Relaxed structures: Im-3m W(110) on P21/c LaTaO4(100)

6 cells of W(110) on 1 of LaTaO4(100), with [1-1-1] along [010]; the film is strained by +1.6% and +0.8% in the plane and −0.8% along its normal. The learned potential PET-MAD placed the film on the substrate, for up to three pairs of terminations. DFT then relaxed up to 6 Å on each side of the interface, with the rest of the substrate held and the rest of the film rigid, and the same atoms of each slab alone.

The interface (La12O48Ta12W36), relaxed in r2SCAN+rVV10:
108
Lattice="5.5612 0 0 0 7.7989 0 0 0 48" pbc="T T F"
O 0.044 1.826 7.103
O 2.738 5.723 7.103
O 2.841 1.549 7.419
O 5.502 5.449 7.419
La 4.105 3.585 7.715
La 4.237 7.484 7.723
Ta 1.314 1.712 8.53
Ta 1.468 5.61 8.531
O 1.811 3.674 8.624
O 0.972 7.573 8.621
O 5.115 2.254 9.552
O 3.227 6.155 9.553
O 2.341 1.475 10.262
O 0.441 5.376 10.263
O 4.637 0.027 11.153
Ta 4.073 1.917 11.172
O 3.706 3.927 11.154
Ta 4.27 5.817 11.173
O 5.506 2.197 12.433
O 2.836 6.096 12.433
La 1.271 0.104 12.482
La 1.509 4.004 12.482
O 2.873 1.884 12.775
O 5.469 5.783 12.775
O 0.092 0.253 14.526
O 2.689 4.153 14.526
La 4.052 2.033 14.819
La 4.29 5.932 14.819
O 0.056 3.839 14.868
O 2.725 7.739 14.868
Ta 1.301 0.177 16.131
O 1.86 2.111 16.136
Ta 1.479 4.077 16.131
O 0.921 6.011 16.136
O 5.09 0.714 16.98
O 3.252 4.613 16.98
O 0.471 3.814 17.787
O 2.31 7.713 17.787
Ta 4.082 0.451 18.636
O 3.702 2.416 18.631
Ta 4.26 4.35 18.636
O 4.64 6.316 18.631
O 5.506 0.688 19.899
La 1.509 2.494 19.948
O 2.836 4.587 19.899
La 1.271 6.394 19.948
O 2.873 0.375 20.241
O 5.469 4.274 20.241
O 2.689 2.643 21.992
O 0.092 6.543 21.992
La 4.052 0.524 22.285
O 0.056 2.33 22.334
La 4.29 4.423 22.285
O 2.725 6.23 22.334
O 1.832 0.601 23.588
Ta 1.477 2.553 23.607
O 0.962 4.495 23.649
Ta 1.296 6.479 23.59
O 5.077 6.966 24.382
O 3.201 2.942 24.544
O 2.35 6.287 25.231
O 0.497 2.317 25.314
O 4.605 4.681 25.93
Ta 4.171 6.631 26.116
Ta 4.26 2.753 26.207
O 3.812 0.799 26.282
La 1.341 4.724 26.948
O 0.234 6.796 27.06
La 1.519 0.902 27.284
O 2.853 3.002 27.508
O 5.473 2.828 27.768
O 3.224 6.177 27.762
W 5.406 3.2 29.813
W 3.443 5.908 29.761
W 2.637 3.204 29.896
W 0.64 5.859 30.033
W 4.431 0.627 30.071
W 1.65 0.625 30.15
W 3.527 1.964 32.126
W 1.653 4.539 32.075
W 4.42 4.536 32.117
W 5.317 7.116 32.149
W 0.731 1.961 32.156
W 2.574 7.125 32.179
W 5.359 3.246 34.343
W 1.649 0.642 34.36
W 4.428 0.645 34.367
W 2.577 3.244 34.354
W 0.72 5.831 34.359
W 3.496 5.824 34.352
W 0.719 1.94 36.566
W 3.5 1.94 36.566
W 1.646 4.54 36.566
W 4.427 4.54 36.566
W 2.573 7.14 36.566
W 5.353 7.14 36.566
W 1.648 0.639 38.776
W 4.428 0.639 38.776
W 2.575 3.239 38.776
W 5.355 3.239 38.776
W 0.721 5.839 38.776
W 3.502 5.839 38.776
W 0.721 1.936 40.906
W 3.501 1.936 40.906
W 1.648 4.536 40.906
W 4.428 4.536 40.906
W 2.575 7.136 40.906
W 5.355 7.136 40.906

The strained slab of Im-3m W(110) alone (W36), relaxed in r2SCAN+rVV10:
36
Lattice="5.5612 0 0 0 7.7989 0 0 0 24" pbc="T T F"
W 1.657 0.65 6.542
W 4.437 0.65 6.542
W 2.583 3.249 6.542
W 5.364 3.249 6.542
W 0.73 5.849 6.542
W 3.51 5.849 6.542
W 0.729 1.95 8.668
W 3.509 1.95 8.668
W 1.656 4.549 8.668
W 4.436 4.549 8.668
W 2.583 7.149 8.668
W 5.363 7.149 8.668
W 1.655 0.65 10.904
W 4.436 0.65 10.904
W 2.582 3.25 10.904
W 5.363 3.25 10.904
W 0.729 5.849 10.904
W 3.509 5.849 10.904
W 0.728 1.95 13.109
W 3.509 1.95 13.109
W 1.655 4.55 13.109
W 4.436 4.55 13.109
W 2.582 7.149 13.109
W 5.363 7.149 13.109
W 1.657 0.649 15.319
W 4.438 0.649 15.319
W 2.584 3.249 15.319
W 5.364 3.249 15.319
W 0.73 5.848 15.319
W 3.511 5.848 15.319
W 0.73 1.946 17.448
W 3.511 1.946 17.448
W 1.657 4.546 17.448
W 4.438 4.546 17.448
W 2.584 7.145 17.448
W 5.364 7.145 17.448
